Relaxed structures: I4/mmm La2BiO2(101) on P63mc CdSe(10-10)

4 cells of La2BiO2(101) on 4 of CdSe(10-10), with [010] along [1-21-3]; the film is strained by +4.0% and −1.6% in the plane and −1.1% along its normal. The learned potential PET-MAD placed the film on the substrate, for up to three pairs of terminations. DFT then relaxed up to 6 Å on each side of the interface, with the rest of the substrate held and the rest of the film rigid, and the same atoms of each slab alone.

The interface (12 Bi, 48 Cd, 24 La, 24 O and 48 Se atoms), relaxed in r2SCAN+rVV10:
156
Lattice="4.3285 7.0487 0 -12.9854 7.0487 0 0 0 46.08" pbc="T T F"
Se -6.494 4.154 7.1
Se -2.165 4.154 7.1
Se 2.163 4.154 7.1
Se -6.493 11.203 7.1
Cd -10.818 6.535 7.937
Cd -6.49 6.535 7.937
Cd -2.161 6.535 7.937
Cd 2.167 6.535 7.937
Cd -4.328 3.524 8.449
Cd 0 3.524 8.449
Cd -8.657 10.572 8.449
Cd -4.328 10.572 8.449
Se 0.001 0.805 8.568
Se -8.656 7.853 8.568
Se -4.327 7.853 8.568
Se 0.001 7.853 8.568
Se -4.329 4.354 11.002
Se -0.001 4.354 11.002
Se -8.657 11.402 11.002
Se -4.329 11.402 11.002
Cd -8.656 7.003 11.088
Cd -4.328 7.003 11.088
Cd 0.001 7.003 11.088
Cd -8.656 14.052 11.088
Cd -2.164 3.523 12.28
Cd 2.164 3.523 12.28
Se -10.821 7.919 12.28
Se -6.493 7.919 12.28
Se -2.164 7.919 12.28
Se 2.164 7.919 12.28
Cd -6.493 10.571 12.28
Cd -2.164 10.571 12.28
Se -6.493 4.394 14.779
Se -2.164 4.394 14.779
Se 2.164 4.394 14.779
Cd -10.821 7.047 14.779
Cd -6.493 7.047 14.779
Cd -2.164 7.047 14.779
Cd 2.164 7.047 14.779
Se -6.493 11.443 14.779
Se 0 0.87 16.029
Cd -4.329 3.523 16.029
Cd 0 3.523 16.029
Se -8.657 7.919 16.029
Se -4.328 7.919 16.029
Se 0 7.919 16.029
Cd -8.657 10.571 16.029
Cd -4.329 10.571 16.029
Se -4.329 4.394 18.528
Se 0 4.394 18.528
Cd -8.657 7.047 18.528
Cd -4.329 7.047 18.528
Cd 0 7.047 18.528
Cd 4.328 7.047 18.528
Se -8.657 11.443 18.528
Se -4.329 11.443 18.528
Cd -2.164 3.523 19.777
Cd 2.164 3.523 19.777
Se -10.821 7.919 19.777
Se -6.493 7.919 19.777
Se -2.164 7.919 19.777
Se 2.164 7.919 19.777
Cd -6.493 10.571 19.777
Cd -2.164 10.571 19.777
Se -6.493 4.394 22.276
Se -2.164 4.394 22.276
Se 2.164 4.394 22.276
Cd -10.821 7.047 22.276
Cd -6.493 7.047 22.276
Cd -2.164 7.047 22.276
Cd 2.164 7.047 22.276
Se -6.493 11.443 22.276
Se -8.657 7.991 23.441
Se 0.026 0.899 23.483
Cd -4.312 3.439 23.504
Se -0.027 7.833 23.52
Cd -8.68 10.645 23.496
Cd -4.303 10.55 23.495
Cd -0.006 3.542 23.582
Se -4.333 7.897 23.571
Cd -0.06 6.67 25.93
Cd -8.778 7.07 25.866
Se -8.52 11.871 25.858
Se -4.458 4.225 26.003
Cd -4.413 6.845 26.035
Cd 0.148 0.587 26.136
Se -4.18 11.445 26.07
Se -0.053 4.051 26.218
Cd -6.519 10.408 26.369
Se 1.998 7.966 26.863
Cd -2.094 9.878 26.935
Cd -10.53 10.751 27.006
Se -6.597 7.971 27.124
Se -2.193 7.342 27.42
Se -10.575 8.067 27.435
Cd -2.668 3.495 27.998
O 2.39 4.564 29.092
O -2.72 10.13 29.105
O -4.918 6.425 29.307
O 0.061 1.174 29.419
La -4.623 8.704 29.434
La -6.869 5.367 29.512
La 0.333 3.394 29.613
La 2.541 6.94 29.643
La -3.376 5.5 30.735
La -11.206 7.249 30.685
La -1.219 9.093 30.741
La -9.027 10.72 30.73
O -3.226 7.888 31.019
O -8.828 13.013 31.02
O -5.475 4.356 31.056
O -11.032 9.571 31.059
Bi -5.386 11.197 31.726
Bi -7.456 7.747 31.909
Bi 0.075 5.934 31.957
Bi -2.097 2.339 32.149
O -3.98 5.849 32.988
O -11.594 7.534 32.97
O -1.811 9.369 32.959
O -9.439 11.054 32.971
La -3.834 8.178 33.348
La 1.49 2.835 33.398
La -5.998 4.67 33.37
La 3.68 6.358 33.386
La -2.459 4.875 34.586
La -10.034 6.637 34.586
La -0.295 8.399 34.586
La -7.87 10.162 34.586
O -4.503 3.7 34.858
O -2.338 7.224 34.858
O -9.913 8.986 34.858
O -7.749 12.511 34.858
Bi -1.006 1.848 36.087
Bi 1.159 5.373 36.087
Bi -6.416 7.135 36.087
Bi -4.252 10.659 36.087
O -2.961 5.19 36.83
O -10.536 6.952 36.83
O -0.797 8.714 36.83
O -8.371 10.476 36.83
La -5.032 4.019 37.198
La -2.868 7.543 37.198
La -10.443 9.305 37.198
La -8.278 12.83 37.198
La -1.7 4.465 38.649
La -9.275 6.228 38.649
La 0.464 7.99 38.649
La -7.111 9.752 38.649
O -3.625 3.218 38.818
O -1.46 6.742 38.818
O -9.035 8.504 38.818
O -6.871 12.029 38.818
Bi -0.314 1.437 38.989
Bi 1.85 4.961 38.989
Bi -5.725 6.723 38.989
Bi -3.561 10.247 38.989

The strained slab of I4/mmm La2BiO2(101) alone (12 Bi, 24 La and 24 O atoms), relaxed in r2SCAN+rVV10:
60
Lattice="4.3285 7.0487 0 -12.9854 7.0487 0 0 0 23.04" pbc="T T F"
O 0.392 1.099 6.677
O 2.557 4.626 6.678
O -5.019 6.388 6.678
O -2.854 9.91 6.678
La 0.601 3.398 7.11
La -6.972 5.162 7.11
La 2.768 6.924 7.11
La -4.808 8.686 7.111
La -3.476 5.47 8.278
La -11.05 7.231 8.278
La -1.312 8.994 8.278
La -8.888 10.756 8.278
O -5.515 4.287 8.555
O -3.352 7.813 8.557
O -10.926 9.574 8.556
O -8.762 13.099 8.557
Bi -2.104 2.427 9.26
Bi 0.055 5.945 9.263
Bi -7.521 7.707 9.262
Bi -5.35 11.237 9.261
O -4.053 5.83 10.472
O -11.627 7.592 10.472
O -1.886 9.353 10.471
O -9.461 11.115 10.471
La 1.481 2.893 10.869
La -6.093 4.655 10.869
La 3.647 6.417 10.87
La -3.928 8.178 10.87
La -2.467 4.872 12.023
La -10.042 6.634 12.023
La -0.302 8.396 12.023
La -7.877 10.159 12.023
O -4.51 3.697 12.295
O -2.346 7.221 12.295
O -9.921 8.983 12.295
O -7.756 12.508 12.295
Bi -1.013 1.845 13.524
Bi 1.151 5.37 13.524
Bi -6.424 7.132 13.524
Bi -4.259 10.656 13.524
O -2.969 5.187 14.267
O -10.543 6.949 14.267
O -0.804 8.711 14.267
O -8.379 10.473 14.267
La -5.039 4.016 14.635
La -2.875 7.54 14.635
La -10.45 9.302 14.635
La -8.286 12.827 14.635
La -1.708 4.462 16.086
La -9.282 6.224 16.086
La 0.457 7.987 16.086
La -7.118 9.749 16.086
O -3.632 3.215 16.255
O -1.468 6.739 16.255
O -9.043 8.501 16.255
O -6.879 12.026 16.255
Bi -0.322 1.434 16.426
Bi 1.842 4.958 16.426
Bi -5.732 6.72 16.426
Bi -3.568 10.244 16.426

The interface (12 Bi, 48 Cd, 24 La, 24 O and 48 Se atoms), relaxed in r2SCAN+rVV10:
156
Lattice="4.3285 7.0487 0 -12.9854 7.0487 0 0 0 46.08" pbc="T T F"
Se -6.494 4.154 6.86
Se -2.165 4.154 6.86
Se 2.163 4.154 6.86
Se -6.493 11.203 6.86
Cd -10.818 6.535 7.697
Cd -6.49 6.535 7.697
Cd -2.161 6.535 7.697
Cd 2.167 6.535 7.697
Cd -4.328 3.524 8.208
Cd 0 3.524 8.208
Cd -8.657 10.572 8.208
Cd -4.328 10.572 8.208
Se 0.001 0.805 8.328
Se -8.656 7.853 8.328
Se -4.327 7.853 8.328
Se 0.001 7.853 8.328
Se -4.329 4.354 10.762
Se -0.001 4.354 10.762
Cd -8.656 7.003 10.847
Cd -4.328 7.003 10.847
Cd 0.001 7.003 10.847
Se -8.657 11.402 10.762
Se -4.329 11.402 10.762
Cd -8.656 14.052 10.847
Cd -2.164 3.523 12.04
Cd 2.164 3.523 12.04
Se -10.821 7.919 12.04
Se -6.493 7.919 12.04
Se -2.164 7.919 12.04
Se 2.164 7.919 12.04
Cd -6.493 10.571 12.04
Cd -2.164 10.571 12.04
Se -6.493 4.394 14.539
Se -2.164 4.394 14.539
Se 2.164 4.394 14.539
Cd -10.821 7.047 14.539
Cd -6.493 7.047 14.539
Cd -2.164 7.047 14.539
Cd 2.164 7.047 14.539
Se -6.493 11.443 14.539
Se 0 0.87 15.788
Cd -4.329 3.523 15.788
Cd 0 3.523 15.788
Se -8.657 7.919 15.788
Se -4.328 7.919 15.788
Se 0 7.919 15.788
Cd -8.657 10.571 15.788
Cd -4.329 10.571 15.788
Se -4.329 4.394 18.287
Se 0 4.394 18.287
Cd -8.657 7.047 18.287
Cd -4.329 7.047 18.287
Cd 0 7.047 18.287
Cd 4.328 7.047 18.287
Se -8.657 11.443 18.287
Se -4.329 11.443 18.287
Cd -2.164 3.523 19.537
Cd 2.164 3.523 19.537
Se -10.821 7.919 19.537
Se -6.493 7.919 19.537
Se -2.164 7.919 19.537
Se 2.164 7.919 19.537
Cd -6.493 10.571 19.537
Cd -2.164 10.571 19.537
Se -6.493 4.394 22.036
Se -2.164 4.394 22.036
Se 2.164 4.394 22.036
Cd -10.821 7.047 22.036
Cd -6.493 7.047 22.036
Cd -2.164 7.047 22.036
Cd 2.164 7.047 22.036
Se -6.493 11.443 22.036
Se 0.008 8.074 23.029
Se 0.008 0.905 23.232
Se -4.319 7.979 23.188
Cd -0.008 3.553 23.302
Cd -4.321 3.651 23.326
Se -8.675 7.883 23.285
Cd -8.648 10.55 23.31
Cd -4.335 10.631 23.396
Cd 0.34 7.392 25.478
Cd -4.312 7.002 25.615
Cd 0.042 0.077 25.743
Se 0.157 4.676 25.749
Cd -8.817 6.791 25.719
Se -4.528 4.358 25.845
Se -8.768 11.476 25.821
Se -4.464 11.181 26.071
Cd -10.916 10.149 26.572
Se -1.997 1.393 26.741
Se -6.575 7.678 26.713
Se -1.959 7.5 26.756
Cd -2.174 4.122 26.953
Se -10.826 7.655 27.148
Cd -6.824 10.24 27.051
Cd -2.23 10.104 27.211
La 0.113 6.131 29.064
O -1.643 4.483 29.154
O -6.705 10.064 29.334
Bi -5.495 4.709 29.41
Bi 3.651 6.04 29.517
Bi -3.479 8.08 29.5
O 0.67 8.241 29.544
O -8.868 6.428 29.592
Bi 1.947 3.264 29.688
La -6.927 7.645 29.712
La -4.686 11.238 29.727
La -1.609 2.16 29.763
La -2.725 5.337 31.173
La -10.315 7.253 31.159
La -0.621 8.93 31.229
La -8.02 10.708 31.228
O -0.672 6.482 31.365
O -8.222 8.384 31.549
O -5.998 11.914 31.526
O -2.786 3.011 31.564
Bi -6.357 4.994 32.317
Bi 3.426 6.732 32.415
Bi -4.211 8.545 32.389
Bi 1.23 3.307 32.566
O -2.209 5.082 33.485
O -9.766 6.875 33.474
O -0.033 8.592 33.497
O -7.551 10.377 33.534
La -0.137 6.232 33.706
La -2.273 2.701 33.819
La -7.703 8.024 33.81
La -5.517 11.573 33.818
La -3.765 6.042 34.905
La -11.34 7.805 34.905
La -1.601 9.567 34.905
La -9.176 11.329 34.905
O -3.884 3.69 35.335
O -1.719 7.214 35.335
O -9.294 8.976 35.335
O -7.13 12.501 35.335
Bi 0.115 3.852 36.72
Bi -7.46 5.614 36.72
Bi 2.279 7.376 36.72
Bi -5.296 9.138 36.72
O -3.268 5.718 37.272
O -10.843 7.48 37.272
O -1.104 9.242 37.272
O -8.679 11.004 37.272
La -3.391 3.371 37.552
La -1.227 6.896 37.552
La -8.802 8.658 37.552
La -6.638 12.182 37.552
La 0.753 1.265 38.788
La 2.918 4.789 38.788
La -4.657 6.551 38.788
La -2.493 10.075 38.788
O -4.883 4.26 39.2
O -2.719 7.784 39.2
O -10.294 9.546 39.2
O -8.129 13.07 39.2

The strained slab of I4/mmm La2BiO2(101) alone (12 Bi, 24 La and 24 O atoms), relaxed in r2SCAN+rVV10:
60
Lattice="4.3285 7.0487 0 -12.9854 7.0487 0 0 0 23.04" pbc="T T F"
Bi -5.554 4.516 6.635
Bi -3.381 8.054 6.636
Bi -10.967 9.802 6.635
Bi -8.788 13.342 6.635
O -1.285 4.555 6.779
O -8.856 6.314 6.782
O 0.881 8.071 6.782
O -6.699 9.835 6.778
La -1.53 2.281 6.968
La 0.643 5.8 6.978
La -6.931 7.562 6.978
La -4.777 11.092 6.968
La -2.654 5.342 8.445
La -0.488 8.861 8.449
La -8.067 10.626 8.444
La -10.225 7.102 8.45
O -2.725 2.976 8.814
O -0.56 6.498 8.818
O -8.134 8.263 8.817
O -5.971 11.785 8.814
Bi 1.311 3.201 9.496
Bi -6.263 4.963 9.496
Bi 3.472 6.721 9.494
Bi -4.105 8.482 9.496
O -2.149 5.034 10.766
O -9.719 6.794 10.768
O 0.019 8.556 10.768
O -7.56 10.321 10.765
La -2.249 2.672 11.087
La -0.086 6.194 11.091
La -7.66 7.959 11.09
La -5.497 11.481 11.088
La -3.751 6.007 12.131
La -11.326 7.769 12.131
La -1.587 9.531 12.131
La -9.162 11.293 12.131
O -3.87 3.655 12.561
O -1.706 7.179 12.561
O -9.28 8.941 12.561
O -7.116 12.465 12.561
Bi 0.128 3.816 13.946
Bi -7.446 5.578 13.946
Bi 2.293 7.34 13.946
Bi -5.282 9.103 13.946
O -3.255 5.682 14.498
O -10.829 7.444 14.498
O -1.09 9.207 14.498
O -8.665 10.969 14.498
La -3.378 3.336 14.778
La -1.213 6.86 14.778
La -8.788 8.622 14.778
La -6.624 12.147 14.778
La -4.643 6.516 16.014
La -12.218 8.278 16.014
La -2.479 10.04 16.014
La -10.054 11.802 16.014
O -4.869 4.224 16.425
O -2.705 7.748 16.425
O -10.28 9.511 16.425
O -8.116 13.035 16.425
